Relaxed structures: Fm-3m RbCl(110) on Fddd Sc2Te3(001)

3 cells of RbCl(110) on 2 of Sc2Te3(001), with [1-1-2] along [100]; the film is strained by +3.0% and +2.9% in the plane and −2.2% along its normal. The learned potential PET-MAD placed the film on the substrate, for up to three pairs of terminations. DFT then relaxed up to 6 Å on each side of the interface, with the rest of the substrate held and the rest of the film rigid, and the same atoms of each slab alone.

The interface (24 Cl, 24 Rb, 32 Sc and 48 Te atoms), relaxed in r2SCAN+rVV10:
128
Lattice="-4.7678 6.7459 0 -9.5447 -6.7459 0 0 0 56" pbc="T T F"
Te -9.681 -1.777 7.447
Te -2.524 -1.777 7.447
Te -11.783 1.778 7.452
Te -4.627 1.778 7.452
Sc -11.927 -3.367 7.997
Sc -4.771 -3.367 7.997
Sc -8.351 -3.371 9.495
Sc -10.735 0.004 9.495
Sc -3.579 0.004 9.495
Sc -5.963 3.374 9.495
Te -13.184 -1.579 9.702
Te -6.028 -1.579 9.702
Te -8.289 1.582 9.702
Te -1.132 1.582 9.702
Te -7.147 -5.038 11.618
Te -9.549 -1.707 11.619
Te -4.759 1.708 11.618
Te -7.16 5.039 11.619
Sc -11.928 -3.37 11.688
Sc -4.771 -3.37 11.688
Sc -8.351 -3.373 13.725
Te -5.963 -1.687 13.696
Te -8.349 1.687 13.696
Te -1.193 1.687 13.696
Sc -5.962 3.373 13.725
Te -3.575 5.059 13.696
Sc -4.772 -3.373 15.744
Sc -2.384 3.373 15.744
Te -9.56 -1.661 15.754
Te -2.404 -1.661 15.754
Sc -7.156 0 15.763
Sc 0 0 15.763
Te -11.909 1.661 15.754
Te -4.752 1.661 15.754
Sc -8.351 -3.373 17.782
Te -5.965 -1.685 17.811
Te -8.348 1.685 17.811
Te -1.192 1.685 17.811
Sc -5.962 3.373 17.782
Te -3.576 5.061 17.811
Te -7.159 -5.058 19.878
Te -9.542 -1.688 19.878
Sc -7.156 0 19.906
Sc 0 0 19.906
Te -4.771 1.688 19.878
Te -7.154 5.058 19.878
Sc -8.351 -3.373 21.925
Te -5.947 -1.711 21.935
Sc -10.734 0 21.944
Sc -3.578 0 21.944
Te -8.366 1.711 21.935
Te -1.21 1.712 21.935
Sc -5.962 3.373 21.925
Te -3.558 5.034 21.935
Te -9.543 -1.686 23.992
Te -2.387 -1.686 23.992
Sc -7.156 0 23.964
Sc 0 0 23.964
Te -11.925 1.686 23.992
Te -4.769 1.686 23.992
Te -13.112 -1.67 25.993
Te -5.952 -1.702 26.032
Sc -3.587 -0.012 26.046
Te -8.344 1.672 26.046
Te -1.221 1.691 25.977
Sc -10.739 0.013 26.053
Te -9.465 -1.818 27.988
Sc -9.551 -6.7 28.059
Sc -7.144 -0.028 28.116
Te -4.822 1.749 28.074
Sc -9.541 3.358 28.141
Sc -2.386 3.363 28.061
Te -7.147 5.045 28.144
Te -11.899 1.665 28.185
Sc -10.649 -0.272 29.998
Sc -3.579 0.1 29.982
Te -3.608 5.069 29.983
Te -8.424 1.586 30.122
Te -1.218 1.701 30.111
Te -5.862 -1.643 30.191
Cl -9.824 -1.216 32.09
Rb -7.988 -3.773 32.226
Cl -3.59 0.24 32.551
Rb -8.047 3.787 32.728
Rb -3.061 3.556 32.962
Cl -12.961 0.058 33.177
Cl -5.678 -3.349 34.858
Rb -5.762 -0.055 35.021
Cl -5.768 3.28 34.952
Rb -10.538 -0.054 35.085
Rb -1.028 0.026 35.062
Cl -10.445 -3.448 35.183
Rb -8.132 -3.436 37.296
Cl -12.901 -0.063 37.296
Cl -8.13 -0.063 37.296
Cl -3.359 -0.063 37.296
Rb -8.129 3.31 37.296
Rb -3.358 3.31 37.296
Cl -10.517 -3.436 39.561
Cl -5.746 -3.436 39.561
Rb -10.516 -0.063 39.561
Rb -5.745 -0.063 39.561
Rb -0.974 -0.063 39.561
Cl -5.743 3.31 39.561
Rb -8.132 -3.436 41.827
Cl -12.901 -0.063 41.827
Cl -8.13 -0.063 41.827
Cl -3.359 -0.063 41.827
Rb -8.129 3.31 41.827
Rb -3.358 3.31 41.827
Cl -10.517 -3.436 44.093
Cl -5.746 -3.436 44.093
Rb -10.516 -0.063 44.093
Rb -5.745 -0.063 44.093
Rb -0.974 -0.063 44.093
Cl -5.743 3.31 44.093
Rb -8.128 -3.431 46.403
Cl -12.902 -0.061 46.424
Cl -8.131 -0.061 46.424
Cl -3.361 -0.061 46.424
Rb -8.125 3.315 46.403
Rb -3.354 3.315 46.403
Rb -10.519 -0.063 48.528
Rb -5.748 -0.063 48.528
Rb -0.977 -0.063 48.528
Cl -10.512 -3.438 48.553
Cl -5.741 -3.438 48.553
Cl -5.738 3.308 48.553

The strained slab of Fm-3m RbCl(110) alone (24 Cl and 24 Rb atoms), relaxed in r2SCAN+rVV10:
48
Lattice="-4.7678 6.7459 0 -9.5447 -6.7459 0 0 0 28.8" pbc="T T F"
Cl -12.9 -0.069 6.539
Cl -8.125 -0.067 6.535
Cl -3.353 -0.065 6.539
Rb -8.137 -3.445 6.578
Rb -8.13 3.313 6.577
Rb -3.361 3.301 6.58
Cl -10.518 -3.436 8.686
Cl -5.748 -3.437 8.682
Rb -10.511 -0.063 8.68
Rb -5.743 -0.064 8.683
Rb -0.97 -0.067 8.689
Cl -5.746 3.307 8.686
Rb -8.132 -3.436 11.008
Cl -12.901 -0.063 11.008
Cl -8.13 -0.063 11.008
Cl -3.359 -0.063 11.008
Rb -8.129 3.31 11.008
Rb -3.358 3.31 11.008
Cl -10.517 -3.436 13.273
Cl -5.746 -3.436 13.273
Rb -10.516 -0.063 13.273
Rb -5.745 -0.063 13.273
Rb -0.974 -0.063 13.273
Cl -5.743 3.31 13.273
Rb -8.132 -3.436 15.539
Cl -12.901 -0.063 15.539
Cl -8.13 -0.063 15.539
Cl -3.359 -0.063 15.539
Rb -8.129 3.31 15.539
Rb -3.358 3.31 15.539
Cl -10.517 -3.436 17.805
Cl -5.746 -3.436 17.805
Rb -10.516 -0.063 17.805
Rb -5.745 -0.063 17.805
Rb -0.974 -0.063 17.805
Cl -5.743 3.31 17.805
Rb -8.128 -3.431 20.115
Cl -12.902 -0.061 20.136
Cl -8.131 -0.061 20.136
Cl -3.361 -0.061 20.136
Rb -8.125 3.315 20.115
Rb -3.354 3.315 20.115
Rb -10.519 -0.063 22.24
Rb -5.748 -0.063 22.24
Rb -0.977 -0.063 22.24
Cl -10.512 -3.438 22.265
Cl -5.741 -3.438 22.265
Cl -5.738 3.308 22.265
